Relaxed structures from a DFT study of a free-standing (101) film of 8 cation layers cut from polar orthorhombic (Pca21) ZrO2; polar axis c, 1×2 cell, with 1 × (F⁻ added on the positive face and O replaced by F on the negative face) per 74 Å² cell

They can include metastable forms, forms that only their symmetry keeps from distorting, and reference structures, such as a clean host or a free molecule. Many lattices were held, and may come from another functional. Learned potentials proposed many of the starting structures, and made any amorphous part.

A film (2 F, 63 O and 32 Zr atoms), relaxed in r2SCAN+rVV10:
97
Lattice="5.0622 0 0 0 14.6506 0 0 0 30.7" pbc="T T F"
F 0.714 7.581 7.016
O 4.191 10.598 8.79
O 4.961 2.289 8.917
O 2.285 5.706 8.918
Zr 1.018 7.319 8.89
O 2.17 13.221 9.018
O 2.357 2.077 9.083
O 1.683 9.446 9.116
O 4.902 5.518 9.208
Zr 0.815 11.467 9.275
Zr 1.199 0.382 9.37
Zr 1.11 3.906 9.358
O 4.844 13.406 9.41
O 4.487 7.88 10.048
Zr 3.336 9.541 10.3
Zr 3.708 2.18 10.601
Zr 3.556 5.936 10.674
O 2.569 3.995 10.817
O 2.104 7.465 10.806
O 2.231 11.357 10.799
Zr 3.468 13.012 10.777
O 2.582 0.238 10.952
O 0.229 0.942 11.047
O 0.049 3.773 11.173
O 4.818 11.194 11.153
O 4.703 6.477 12.398
O 2.632 9.427 12.434
O 4.69 13.604 12.49
O 2.818 2.136 12.608
Zr 1.471 3.74 12.737
O 2.364 5.653 12.709
Zr 1.302 7.606 12.681
Zr 1.27 11.036 12.689
Zr 1.186 0.249 12.761
O 2.245 12.945 12.76
O 0.183 9.292 13.138
O 0.402 2.077 13.473
O 0.367 4.625 14.334
Zr 3.77 5.773 14.295
Zr 3.697 13.029 14.284
O 2.484 0.235 14.423
O 2.46 7.606 14.366
O 0.197 11.732 14.365
O 2.772 3.776 14.549
Zr 3.737 9.239 14.517
O 2.623 11.011 14.5
Zr 3.752 1.899 14.568
O 4.961 0.008 14.913
O 4.927 7.413 15.006
O 4.787 2.698 16.233
Zr 1.385 3.882 16.162
O 2.762 5.763 16.175
O 4.798 9.899 16.203
Zr 1.338 11.157 16.194
O 2.713 12.98 16.163
O 2.388 1.844 16.351
Zr 1.363 7.33 16.427
O 2.408 9.143 16.36
Zr 1.382 14.614 16.367
O 0.344 5.522 16.991
O 0.302 12.837 16.985
O 2.449 3.828 17.935
O 0.261 0.753 17.976
Zr 3.704 2.013 18.024
Zr 3.742 9.291 18.025
O 2.42 11.088 17.95
O 0.367 8.089 18.107
Zr 3.778 5.421 18.196
Zr 3.694 12.694 18.195
O 2.702 14.589 18.157
O 2.775 7.296 18.258
O 4.8 10.915 18.8
O 4.779 3.633 18.9
Zr 1.282 0.039 19.75
O 2.578 1.898 19.819
O 4.839 6.163 19.927
Zr 1.488 7.409 19.948
O 2.68 9.323 19.897
O 2.235 12.692 19.927
O 4.656 13.503 19.934
O 2.367 5.342 19.978
Zr 1.247 10.863 20.229
Zr 1.251 3.546 20.276
O 0.166 1.678 20.648
O 0.349 8.881 20.832
O 2.202 0.011 21.539
Zr 3.707 5.404 21.52
O 4.882 11.296 21.61
Zr 3.585 12.919 21.64
Zr 3.586 1.49 21.73
O 2.866 7.329 21.657
O 0.348 4.436 21.817
O 2.879 3.467 21.882
Zr 3.736 9.436 21.859
O 2.456 11.041 21.976
O 4.367 14.466 22.631
F 4.125 8.979 23.684

A film (2 F, 63 O and 32 Zr atoms), relaxed in r2SCAN+rVV10:
97
Lattice="5.0622 0 0 0 14.6506 0 0 0 30.6" pbc="T T F"
F 0.708 7.618 6.976
O 1.822 13.355 8.262
O 4.253 10.651 8.592
O 4.939 2.26 8.808
O 2.243 5.731 8.849
Zr 0.97 7.374 8.856
O 2.307 2.086 9.016
Zr 0.86 11.618 8.998
Zr 1.1 0.336 9.106
O 1.685 9.534 9.057
O 4.892 5.527 9.239
Zr 1.132 3.915 9.294
O 4.705 13.374 9.285
O 4.37 7.947 9.909
Zr 3.375 9.727 10.126
Zr 3.71 2.141 10.461
Zr 3.479 6.022 10.606
O 2.283 11.685 10.58
O 2.439 0.105 10.739
O 2.622 4.015 10.751
O 1.999 7.482 10.763
O 0.002 0.659 10.919
O 4.875 11.255 11.021
Zr 3.758 13.129 10.974
O 0.128 3.594 11.087
O 4.721 6.461 12.284
O 2.606 9.612 12.252
O 2.79 2.033 12.474
Zr 1.286 11.15 12.536
Zr 1.331 0.299 12.566
Zr 1.276 7.672 12.643
O 4.938 13.466 12.627
Zr 1.488 3.73 12.652
O 2.35 5.668 12.656
O 2.433 12.965 12.781
O 0.163 9.352 12.952
O 0.388 1.995 13.343
O 0.346 4.569 14.218
Zr 3.801 5.812 14.169
O 2.59 7.72 14.217
O 0.133 11.566 14.326
O 2.407 0.243 14.377
O 2.775 3.745 14.442
Zr 3.828 9.366 14.419
Zr 3.753 13.011 14.389
Zr 3.763 1.873 14.504
O 2.601 11.025 14.492
O 0.016 7.415 14.784
O 4.826 0.052 15.053
O 2.767 5.817 16.034
Zr 1.397 3.9 16.057
O 4.81 2.698 16.153
O 4.872 9.779 16.165
Zr 1.342 11.128 16.167
O 2.658 12.98 16.162
O 2.395 1.855 16.299
Zr 1.387 7.373 16.325
O 2.456 9.148 16.323
Zr 1.367 14.648 16.33
O 0.347 5.542 16.863
O 0.236 12.8 16.866
O 2.501 3.871 17.808
O 0.258 0.76 17.95
O 2.434 11.08 17.923
Zr 3.711 2.037 17.953
Zr 3.767 9.27 17.983
Zr 3.817 5.438 18.111
O 0.383 8.042 18.052
O 2.697 14.6 18.117
O 2.796 7.287 18.197
Zr 3.69 12.7 18.156
O 4.829 10.908 18.725
O 4.815 3.642 18.822
Zr 1.289 0.057 19.709
O 2.588 1.929 19.759
O 2.693 9.311 19.846
O 2.384 5.33 19.912
O 4.859 6.143 19.872
Zr 1.5 7.395 19.878
O 2.238 12.7 19.886
O 4.668 13.503 19.879
Zr 1.245 3.562 20.244
Zr 1.265 10.857 20.169
O 0.179 1.693 20.614
O 0.354 8.875 20.756
O 2.217 0.026 21.49
Zr 3.709 5.406 21.464
O 4.892 11.294 21.544
O 2.876 7.322 21.599
Zr 3.598 12.921 21.587
Zr 3.593 1.502 21.682
O 2.882 3.474 21.842
O 0.351 4.44 21.786
Zr 3.75 9.432 21.799
O 2.469 11.034 21.919
O 4.382 14.468 22.573
F 4.137 8.97 23.624

A film (2 F, 63 O and 32 Zr atoms), relaxed in r2SCAN+rVV10:
97
Lattice="5.0622 0 0 0 14.6506 0 0 0 30.4" pbc="T T F"
F 0.679 7.547 6.977
O 4.178 10.589 8.706
Zr 1.01 7.299 8.848
O 4.983 2.25 8.9
O 2.281 5.691 8.861
O 2.176 13.246 8.963
O 2.373 2.067 9.077
O 1.674 9.428 9.066
O 4.904 5.492 9.196
Zr 0.8 11.453 9.192
Zr 1.135 3.893 9.327
Zr 1.197 0.38 9.354
O 4.846 13.381 9.352
O 4.46 7.868 9.982
Zr 3.331 9.539 10.242
Zr 3.727 2.173 10.587
Zr 3.552 5.943 10.641
O 2.211 11.375 10.725
Zr 3.464 13.009 10.713
O 2.596 4.012 10.783
O 2.082 7.438 10.78
O 2.578 0.226 10.955
O 0.196 0.872 11.041
O 0.095 3.714 11.143
O 4.801 11.146 11.058
O 4.732 6.408 12.343
O 2.594 9.455 12.356
O 4.742 13.463 12.428
O 2.876 2.203 12.586
Zr 1.233 11.023 12.601
Zr 1.482 3.743 12.712
O 2.371 5.647 12.721
Zr 1.306 7.594 12.67
Zr 1.165 0.2 12.753
O 2.252 12.906 12.755
O 0.132 9.252 12.985
O 0.441 2.051 13.443
Zr 3.724 12.989 14.225
O 2.576 0.258 14.339
O 0.344 4.567 14.315
Zr 3.789 5.786 14.27
O 2.547 7.663 14.3
O 0.096 11.531 14.316
Zr 3.782 1.938 14.532
Zr 3.803 9.291 14.454
O 2.581 10.977 14.481
O 2.775 3.789 14.583
O 5.041 7.39 14.846
O 0.011 14.573 14.764
O 2.764 13.03 16.095
O 4.869 2.605 16.208
Zr 1.381 3.897 16.164
O 2.753 5.866 16.167
O 4.907 9.705 16.188
Zr 1.35 11.108 16.16
Zr 1.446 14.627 16.263
O 2.447 1.828 16.361
Zr 1.321 7.371 16.393
O 2.453 9.111 16.37
O 0.331 12.761 16.841
O 0.292 5.547 16.904
O 0.209 0.535 17.803
O 2.581 11.149 17.787
O 2.496 3.917 17.889
Zr 3.818 2.004 18.037
Zr 3.74 9.297 18
O 0.254 7.921 18.134
Zr 3.778 12.736 18.091
Zr 3.772 5.497 18.194
O 2.731 14.588 18.164
O 2.73 7.342 18.356
O 4.843 3.694 18.679
O 4.911 10.864 18.682
Zr 1.295 0.063 19.661
O 2.428 2.038 19.72
O 2.549 9.525 19.828
O 2.353 12.708 19.903
O 4.863 13.247 19.925
O 2.354 5.384 20.037
Zr 1.379 7.42 19.969
O 4.922 1.532 20.072
Zr 1.196 3.656 20.148
O 4.907 5.968 20.156
Zr 1.055 11.118 20.319
O 0.191 8.966 20.774
O 2.214 0.148 21.439
Zr 3.624 1.737 21.563
O 4.9 3.625 21.633
O 2.678 7.541 21.611
Zr 3.484 9.446 21.603
Zr 3.591 13.073 21.591
Zr 3.645 5.24 21.705
O 4.732 11.334 21.746
O 2.466 3.527 21.913
O 2.32 11.058 22.016
O 4.435 0.029 22.414
F 4.154 5.971 23.423
